Relaxed structures from a DFT study of these cases:
- the Σ3 (111)[1-10] symmetric tilt grain boundary in CsCl-type NiAl; pulled along its normal at 0 K with the lateral lattice held, 32-site bicrystal 4.0 Å across at its narrowest with boundaries 14 Å apart
- a perfect crystal of CsCl-type NiAl; pulled normal to (111) at 0 K with the lateral lattice held and no shear, in its smallest cell

They can include metastable forms, forms that only their symmetry keeps from distorting, and reference structures, such as a clean host or a free molecule. Many lattices were held, and may come from another functional. Learned potentials proposed many of the starting structures, and made any amorphous part.

A periodic cell (16 Al and 16 Ni atoms), relaxed in r2SCAN with the lattice held, which leaves a tensile stress of 0.2 GPa along z:
32
Lattice="4.0475 0 0 2.0238 3.5053 0 0 0 27.1109" pbc="T T T"
Al 1.016 0.588 0.007
Ni 5.061 2.925 1.188
Al 3.036 1.756 1.763
Ni 1.012 0.587 2.586
Al 5.06 2.925 3.53
Ni 3.035 1.755 4.294
Al 1.011 0.587 5.118
Ni 5.057 2.924 5.981
Al 3.033 1.755 6.785
Ni 1.009 0.587 7.589
Al 5.055 2.923 8.452
Ni 3.031 1.754 9.276
Al 1.006 0.585 10.04
Ni 5.054 2.922 10.984
Al 3.03 1.754 11.807
Ni 1.005 0.585 12.382
Al 5.052 2.921 13.562
Ni 1.006 0.584 14.744
Al 3.031 1.753 15.318
Ni 5.055 2.922 16.141
Al 1.007 0.584 17.086
Ni 3.032 1.753 17.849
Al 5.057 2.922 18.673
Ni 1.011 0.585 19.536
Al 3.035 1.754 20.34
Ni 5.059 2.922 21.145
Al 1.013 0.586 22.007
Ni 3.037 1.754 22.832
Al 5.061 2.923 23.595
Ni 1.013 0.586 24.539
Al 3.037 1.755 25.363
Ni 5.062 2.924 25.937

A periodic cell (16 Al and 16 Ni atoms), relaxed in r2SCAN with the lattice held, which leaves a tensile stress of 8.4 GPa along z:
32
Lattice="4.0475 0 0 2.0238 3.5053 0 0 0 27.9242" pbc="T T T"
Al 1.019 0.585 0.006
Ni 5.062 2.919 1.225
Al 3.038 1.751 1.865
Ni 1.014 0.582 2.669
Al 5.061 2.919 3.635
Ni 3.035 1.749 4.448
Al 1.01 0.581 5.277
Ni 5.057 2.917 6.16
Al 3.032 1.749 6.988
Ni 1.007 0.58 7.815
Al 5.054 2.917 8.698
Ni 3.03 1.749 9.528
Al 1.004 0.58 10.34
Ni 5.051 2.917 11.307
Al 3.028 1.749 12.111
Ni 1.004 0.58 12.751
Al 5.049 2.917 13.969
Ni 1.005 0.583 15.188
Al 3.03 1.751 15.827
Ni 5.054 2.92 16.632
Al 1.008 0.584 17.598
Ni 3.034 1.753 18.41
Al 5.058 2.922 19.239
Ni 1.012 0.586 20.123
Al 3.037 1.754 20.95
Ni 5.061 2.923 21.777
Al 1.014 0.586 22.66
Ni 3.038 1.754 23.49
Al 5.064 2.923 24.302
Ni 1.017 0.585 25.267
Al 3.04 1.753 26.073
Ni 5.064 2.921 26.712

A periodic cell (16 Al and 16 Ni atoms), relaxed in r2SCAN with the lattice held, which leaves a tensile stress of 14.7 GPa along z:
32
Lattice="4.0475 0 0 2.0238 3.5053 0 0 0 28.7375" pbc="T T T"
Al 1.019 0.595 0.005
Ni 5.062 2.929 1.263
Al 3.038 1.76 1.96
Ni 1.015 0.592 2.755
Al 5.06 2.928 3.74
Ni 3.034 1.759 4.599
Al 1.01 0.59 5.436
Ni 5.057 2.927 6.338
Al 3.032 1.757 7.189
Ni 1.007 0.588 8.039
Al 5.054 2.925 8.942
Ni 3.03 1.756 9.779
Al 1.005 0.587 10.638
Ni 5.051 2.923 11.623
Al 3.029 1.755 12.418
Ni 1.005 0.587 13.115
Al 5.051 2.923 14.373
Ni 1.008 0.588 15.632
Al 3.032 1.757 16.329
Ni 5.055 2.925 17.124
Al 1.01 0.589 18.109
Ni 3.036 1.759 18.968
Al 5.06 2.928 19.805
Ni 1.013 0.591 20.707
Al 3.038 1.76 21.558
Ni 5.064 2.93 22.408
Al 1.016 0.593 23.311
Ni 3.04 1.762 24.148
Al 5.065 2.931 25.007
Ni 1.019 0.595 25.991
Al 3.041 1.762 26.787
Ni 5.065 2.93 27.484

A periodic cell (16 Al and 16 Ni atoms), relaxed in r2SCAN with the lattice held, which leaves a tensile stress of 19.1 GPa along z:
32
Lattice="4.0475 0 0 2.0238 3.5053 0 0 0 29.5509" pbc="T T T"
Al 1.017 0.597 0.002
Ni 5.06 2.933 1.304
Al 3.037 1.765 2.056
Ni 1.014 0.597 2.861
Al 5.06 2.933 3.848
Ni 3.035 1.763 4.747
Al 1.011 0.594 5.597
Ni 5.059 2.93 6.522
Al 3.034 1.761 7.39
Ni 1.01 0.592 8.26
Al 5.058 2.928 9.183
Ni 3.035 1.759 10.032
Al 1.01 0.589 10.932
Ni 5.057 2.925 11.92
Al 3.035 1.757 12.723
Ni 1.013 0.589 13.476
Al 5.058 2.924 14.777
Ni 1.016 0.59 16.079
Al 3.038 1.758 16.831
Ni 5.061 2.925 17.636
Al 1.015 0.589 18.623
Ni 3.04 1.758 19.523
Al 5.063 2.926 20.372
Ni 1.015 0.59 21.297
Al 3.04 1.759 22.166
Ni 5.065 2.929 23.036
Al 1.016 0.592 23.959
Ni 3.039 1.761 24.807
Al 5.064 2.931 25.708
Ni 1.017 0.596 26.696
Al 3.039 1.764 27.5
Ni 5.062 2.932 28.252

A periodic cell (16 Al and 16 Ni atoms), relaxed in r2SCAN with the lattice held, which leaves a tensile stress of 22.1 GPa along z:
32
Lattice="4.0475 0 0 2.0238 3.5053 0 0 0 30.3642" pbc="T T T"
Al 1.02 0.59 0.001
Ni 5.064 2.927 1.349
Al 3.041 1.759 2.157
Ni 1.018 0.592 2.977
Al 5.064 2.928 3.961
Ni 3.039 1.76 4.896
Al 1.015 0.592 5.76
Ni 5.062 2.929 6.707
Al 3.037 1.76 7.591
Ni 1.013 0.592 8.475
Al 5.061 2.929 9.422
Ni 3.037 1.76 10.288
Al 1.013 0.592 11.221
Ni 5.059 2.927 12.204
Al 3.037 1.759 13.025
Ni 1.014 0.591 13.832
Al 5.061 2.926 15.181
Ni 1.017 0.589 16.531
Al 3.04 1.756 17.338
Ni 5.064 2.924 18.159
Al 1.018 0.588 19.142
Ni 3.042 1.756 20.074
Al 5.066 2.925 20.941
Ni 1.019 0.587 21.889
Al 3.043 1.756 22.772
Ni 5.068 2.925 23.655
Al 1.02 0.588 24.603
Ni 3.044 1.756 25.471
Al 5.068 2.925 26.402
Ni 1.022 0.589 27.384
Al 3.044 1.757 28.206
Ni 5.067 2.925 29.014

A periodic cell (16 Al and 16 Ni atoms), relaxed in r2SCAN with the lattice held, which leaves a tensile stress of 24.3 GPa along z:
32
Lattice="4.0475 0 0 2.0238 3.5053 0 0 0 31.1775" pbc="T T T"
Ni 5.058 2.929 1.41
Al 3.034 1.761 2.268
Ni 1.011 0.594 3.113
Al 5.057 2.93 4.086
Ni 3.033 1.761 5.034
Al 1.01 0.593 5.924
Ni 5.059 2.93 6.898
Al 3.036 1.762 7.788
Ni 1.014 0.594 8.679
Al 5.062 2.931 9.653
Ni 3.04 1.762 10.543
Al 1.017 0.593 11.491
Ni 5.065 2.929 12.461
Al 3.041 1.76 13.309
Ni 1.019 0.591 14.168
Al 5.071 2.928 15.591
Ni 1.021 0.587 17.002
Al 3.045 1.754 17.859
Ni 5.069 2.922 18.703
Al 1.022 0.584 19.676
Ni 3.044 1.752 20.626
Al 5.068 2.921 21.514
Ni 1.02 0.584 22.487
Al 3.043 1.753 23.378
Ni 5.065 2.922 24.268
Al 1.017 0.586 25.24
Ni 3.04 1.755 26.131
Al 5.063 2.925 27.078
Ni 1.016 0.589 28.05
Al 3.038 1.757 28.896
Ni 5.061 2.925 29.753
Al 1.011 0.591 31.171

A periodic cell (16 Al and 16 Ni atoms), relaxed in r2SCAN with the lattice held, which leaves a tensile stress of 25.0 GPa along z:
32
Lattice="4.0475 0 0 2.0238 3.5053 0 0 0 31.5842" pbc="T T T"
Al 1.008 0.587 0.006
Ni 5.059 2.925 1.463
Al 3.035 1.756 2.339
Ni 1.012 0.587 3.192
Al 5.059 2.924 4.163
Ni 3.035 1.754 5.118
Al 1.011 0.586 6.016
Ni 5.059 2.923 6.995
Al 3.036 1.755 7.891
Ni 1.012 0.586 8.785
Al 5.06 2.924 9.766
Ni 3.035 1.755 10.667
Al 1.012 0.587 11.619
Ni 5.059 2.924 12.582
Al 3.036 1.756 13.442
Ni 1.012 0.588 14.322
Al 5.065 2.929 15.796
Ni 1.014 0.591 17.253
Al 3.038 1.76 18.13
Ni 5.062 2.93 18.987
Al 1.014 0.593 19.955
Ni 3.038 1.763 20.905
Al 5.062 2.931 21.807
Ni 1.014 0.594 22.788
Al 3.037 1.762 23.682
Ni 5.06 2.93 24.578
Al 1.012 0.593 25.556
Ni 3.035 1.761 26.457
Al 5.059 2.929 27.411
Ni 1.012 0.592 28.376
Al 3.036 1.76 29.235
Ni 5.06 2.929 30.114

A periodic cell (16 Al and 16 Ni atoms), relaxed in r2SCAN with the lattice held, which leaves a tensile stress of 25.3 GPa along z:
32
Lattice="4.0475 0 0 2.0238 3.5053 0 0 0 31.7875" pbc="T T T"
Ni 5.06 2.924 1.483
Al 3.036 1.756 2.375
Ni 1.012 0.588 3.245
Al 5.059 2.925 4.201
Ni 3.035 1.756 5.147
Al 1.011 0.588 6.061
Ni 5.059 2.926 7.053
Al 3.036 1.759 7.942
Ni 1.013 0.591 8.831
Al 5.061 2.928 9.822
Ni 3.037 1.76 10.737
Al 1.013 0.592 11.682
Ni 5.06 2.929 12.637
Al 3.037 1.761 13.507
Ni 1.013 0.592 14.4
Al 5.066 2.935 15.907
Ni 1.013 0.596 17.383
Al 3.037 1.764 18.273
Ni 5.06 2.933 19.138
Al 1.013 0.597 20.098
Ni 3.036 1.765 21.047
Al 5.06 2.934 21.957
Ni 1.012 0.596 22.945
Al 3.035 1.764 23.836
Ni 5.058 2.932 24.731
Al 1.011 0.594 25.715
Ni 3.035 1.762 26.621
Al 5.059 2.929 27.572
Ni 1.012 0.591 28.532
Al 3.036 1.76 29.397
Ni 5.06 2.928 30.285
Al 1.006 0.586 31.779

A periodic cell (16 Al and 16 Ni atoms), relaxed in PBEsol with the lattice held, which leaves a tensile stress of 0.1 GPa along z:
32
Lattice="4.0488 0 0 2.0244 3.5063 0 0 0 27.119" pbc="T T T"
Al 1.015 0.585 -0.002
Ni 5.061 2.922 1.179
Al 3.036 1.752 1.753
Ni 1.012 0.583 2.573
Al 5.061 2.921 3.522
Ni 3.037 1.752 4.289
Al 1.011 0.583 5.108
Ni 5.06 2.92 5.976
Al 3.034 1.75 6.778
Ni 1.009 0.581 7.58
Al 5.057 2.918 8.448
Ni 3.032 1.749 9.267
Al 1.007 0.58 10.034
Ni 5.057 2.917 10.984
Al 3.033 1.749 11.802
Ni 1.008 0.579 12.377
Al 5.053 2.915 13.558
Ni 1.007 0.579 14.738
Al 3.032 1.748 15.313
Ni 5.056 2.917 16.132
Al 1.007 0.58 17.081
Ni 3.033 1.749 17.849
Al 5.058 2.918 18.667
Ni 1.009 0.581 19.535
Al 3.034 1.75 20.338
Ni 5.06 2.919 21.14
Al 1.011 0.582 22.008
Ni 3.037 1.752 22.827
Al 5.062 2.921 23.594
Ni 1.012 0.583 24.543
Al 3.036 1.752 25.362
Ni 5.062 2.922 25.937

A periodic cell (16 Al and 16 Ni atoms), relaxed in PBEsol with the lattice held, which leaves a tensile stress of 8.2 GPa along z:
32
Lattice="4.0488 0 0 2.0244 3.5063 0 0 0 27.9326" pbc="T T T"
Al 1.01 0.588 -0.001
Ni 5.057 2.923 1.215
Al 3.032 1.754 1.849
Ni 1.008 0.586 2.655
Al 5.056 2.923 3.626
Ni 3.03 1.753 4.442
Al 1.005 0.585 5.267
Ni 5.053 2.922 6.156
Al 3.028 1.752 6.982
Ni 1.002 0.584 7.807
Al 5.05 2.92 8.696
Ni 3.025 1.751 9.522
Al 0.999 0.581 10.338
Ni 5.047 2.917 11.308
Al 3.023 1.749 12.115
Ni 0.998 0.58 12.748
Al 5.045 2.916 13.965
Ni 0.999 0.581 15.181
Al 3.024 1.75 15.815
Ni 5.047 2.918 16.619
Al 1 0.581 17.592
Ni 3.025 1.751 18.41
Al 5.05 2.92 19.234
Ni 1.002 0.582 20.121
Al 3.028 1.752 20.948
Ni 5.053 2.922 21.775
Al 1.005 0.584 22.662
Ni 3.029 1.752 23.488
Al 5.056 2.923 24.304
Ni 1.008 0.586 25.275
Al 3.032 1.754 26.082
Ni 5.057 2.923 26.714

A periodic cell (16 Al and 16 Ni atoms), relaxed in PBEsol with the lattice held, which leaves a tensile stress of 14.2 GPa along z:
32
Lattice="4.0488 0 0 2.0244 3.5063 0 0 0 28.7462" pbc="T T T"
Al 1.006 0.585 0.001
Ni 5.051 2.921 1.256
Al 3.027 1.752 1.943
Ni 1.004 0.584 2.743
Al 5.052 2.921 3.733
Ni 3.026 1.751 4.599
Al 1.002 0.583 5.431
Ni 5.05 2.921 6.337
Al 3.026 1.751 7.188
Ni 1.001 0.582 8.038
Al 5.049 2.92 8.945
Ni 3.025 1.752 9.777
Al 0.999 0.581 10.643
Ni 5.047 2.917 11.632
Al 3.023 1.749 12.433
Ni 0.999 0.581 13.12
Al 5.044 2.916 14.375
Ni 0.999 0.581 15.63
Al 3.023 1.749 16.317
Ni 5.046 2.916 17.117
Al 1 0.58 18.107
Ni 3.026 1.749 18.973
Al 5.05 2.918 19.804
Ni 1.001 0.581 20.71
Al 3.026 1.75 21.561
Ni 5.051 2.919 22.411
Al 1.002 0.582 23.318
Ni 3.025 1.751 24.15
Al 5.052 2.92 25.016
Ni 1.005 0.583 26.004
Al 3.028 1.751 26.805
Ni 5.052 2.92 27.492

A periodic cell (16 Al and 16 Ni atoms), relaxed in PBEsol with the lattice held, which leaves a tensile stress of 18.4 GPa along z:
32
Lattice="4.0488 0 0 2.0244 3.5063 0 0 0 29.5597" pbc="T T T"
Ni 5.049 2.916 1.291
Al 3.026 1.748 2.031
Ni 1.002 0.58 2.84
Al 5.05 2.916 3.834
Ni 3.024 1.747 4.747
Al 1 0.578 5.587
Ni 5.049 2.917 6.514
Al 3.024 1.747 7.385
Ni 0.999 0.578 8.256
Al 5.048 2.916 9.183
Ni 3.024 1.747 10.025
Al 0.999 0.578 10.936
Ni 5.046 2.915 11.929
Al 3.023 1.747 12.739
Ni 1 0.579 13.479
Al 5.046 2.914 14.775
Ni 1 0.578 16.07
Al 3.023 1.746 16.81
Ni 5.047 2.915 17.617
Al 0.999 0.578 18.614
Ni 3.025 1.748 19.528
Al 5.049 2.916 20.366
Ni 0.999 0.578 21.293
Al 3.025 1.747 22.165
Ni 5.05 2.917 23.036
Al 1.001 0.578 23.963
Ni 3.025 1.747 24.803
Al 5.05 2.916 25.716
Ni 1.003 0.58 26.71
Al 3.026 1.748 27.519
Ni 5.049 2.916 28.259
Al 1.003 0.58 29.555

A periodic cell (16 Al and 16 Ni atoms), relaxed in PBEsol with the lattice held, which leaves a tensile stress of 21.3 GPa along z:
32
Lattice="4.0488 0 0 2.0244 3.5063 0 0 0 30.3733" pbc="T T T"
Ni 5.052 2.917 1.333
Al 3.028 1.749 2.124
Ni 1.005 0.581 2.952
Al 5.053 2.918 3.944
Ni 3.028 1.749 4.893
Al 1.004 0.58 5.747
Ni 5.053 2.918 6.698
Al 3.028 1.75 7.584
Ni 1.003 0.581 8.469
Al 5.052 2.919 9.42
Ni 3.027 1.75 10.275
Al 1.003 0.581 11.224
Ni 5.051 2.917 12.214
Al 3.028 1.749 13.044
Ni 1.004 0.581 13.836
Al 5.051 2.916 15.178
Ni 1.004 0.58 16.521
Al 3.028 1.749 17.312
Ni 5.051 2.916 18.143
Al 1.004 0.58 19.132
Ni 3.03 1.749 20.08
Al 5.053 2.917 20.936
Ni 1.004 0.579 21.888
Al 3.028 1.748 22.771
Ni 5.052 2.916 23.658
Al 1.003 0.579 24.607
Ni 3.027 1.747 25.459
Al 5.052 2.917 26.412
Ni 1.006 0.581 27.407
Al 3.029 1.749 28.232
Ni 5.052 2.917 29.023
Al 1.006 0.58 30.364

A periodic cell (16 Al and 16 Ni atoms), relaxed in PBEsol with the lattice held, which leaves a tensile stress of 23.3 GPa along z:
32
Lattice="4.0488 0 0 2.0244 3.5063 0 0 0 31.1869" pbc="T T T"
Ni 5.054 2.914 1.386
Al 3.03 1.745 2.226
Ni 1.005 0.576 3.089
Al 5.054 2.913 4.065
Ni 3.03 1.744 5.03
Al 1.006 0.575 5.913
Ni 5.056 2.913 6.892
Al 3.032 1.744 7.782
Ni 1.008 0.576 8.677
Al 5.056 2.914 9.651
Ni 3.032 1.746 10.533
Al 1.007 0.576 11.499
Ni 5.055 2.914 12.485
Al 3.031 1.744 13.338
Ni 1.007 0.576 14.176
Al 5.057 2.914 15.573
Ni 1.007 0.576 16.979
Al 3.031 1.745 17.821
Ni 5.056 2.914 18.682
Al 1.007 0.576 19.659
Ni 3.031 1.745 20.621
Al 5.055 2.914 21.506
Ni 1.005 0.576 22.485
Al 3.029 1.745 23.376
Ni 5.053 2.913 24.268
Al 1.004 0.576 25.245
Ni 3.028 1.745 26.125
Al 5.053 2.914 27.093
Ni 1.005 0.576 28.077
Al 3.029 1.745 28.93
Ni 5.053 2.914 29.77
Al 1.003 0.575 31.166

A periodic cell (16 Al and 16 Ni atoms), relaxed in PBEsol with the lattice held, which leaves a tensile stress of 24.6 GPa along z:
32
Lattice="4.0488 0 0 2.0244 3.5063 0 0 0 32.0005" pbc="T T T"
Al 0.994 0.568 0
Ni 5.053 2.911 1.478
Al 3.027 1.741 2.36
Ni 1.001 0.571 3.245
Al 5.051 2.909 4.21
Ni 3.028 1.739 5.17
Al 1.003 0.571 6.089
Ni 5.053 2.909 7.092
Al 3.029 1.741 7.983
Ni 1.005 0.572 8.873
Al 5.054 2.911 9.879
Ni 3.03 1.742 10.803
Al 1.006 0.575 11.758
Ni 5.055 2.913 12.715
Al 3.03 1.745 13.609
Ni 1.005 0.575 14.493
Al 5.059 2.917 15.989
Ni 1.002 0.576 17.476
Al 3.027 1.745 18.359
Ni 5.051 2.914 19.249
Al 1.002 0.576 20.21
Ni 3.027 1.745 21.169
Al 5.051 2.913 22.089
Ni 1.002 0.574 23.093
Al 3.025 1.743 23.984
Ni 5.048 2.911 24.872
Al 0.998 0.573 25.88
Ni 3.02 1.742 26.806
Al 5.047 2.911 27.759
Ni 0.998 0.573 28.709
Al 3.023 1.741 29.609
Ni 5.048 2.91 30.494
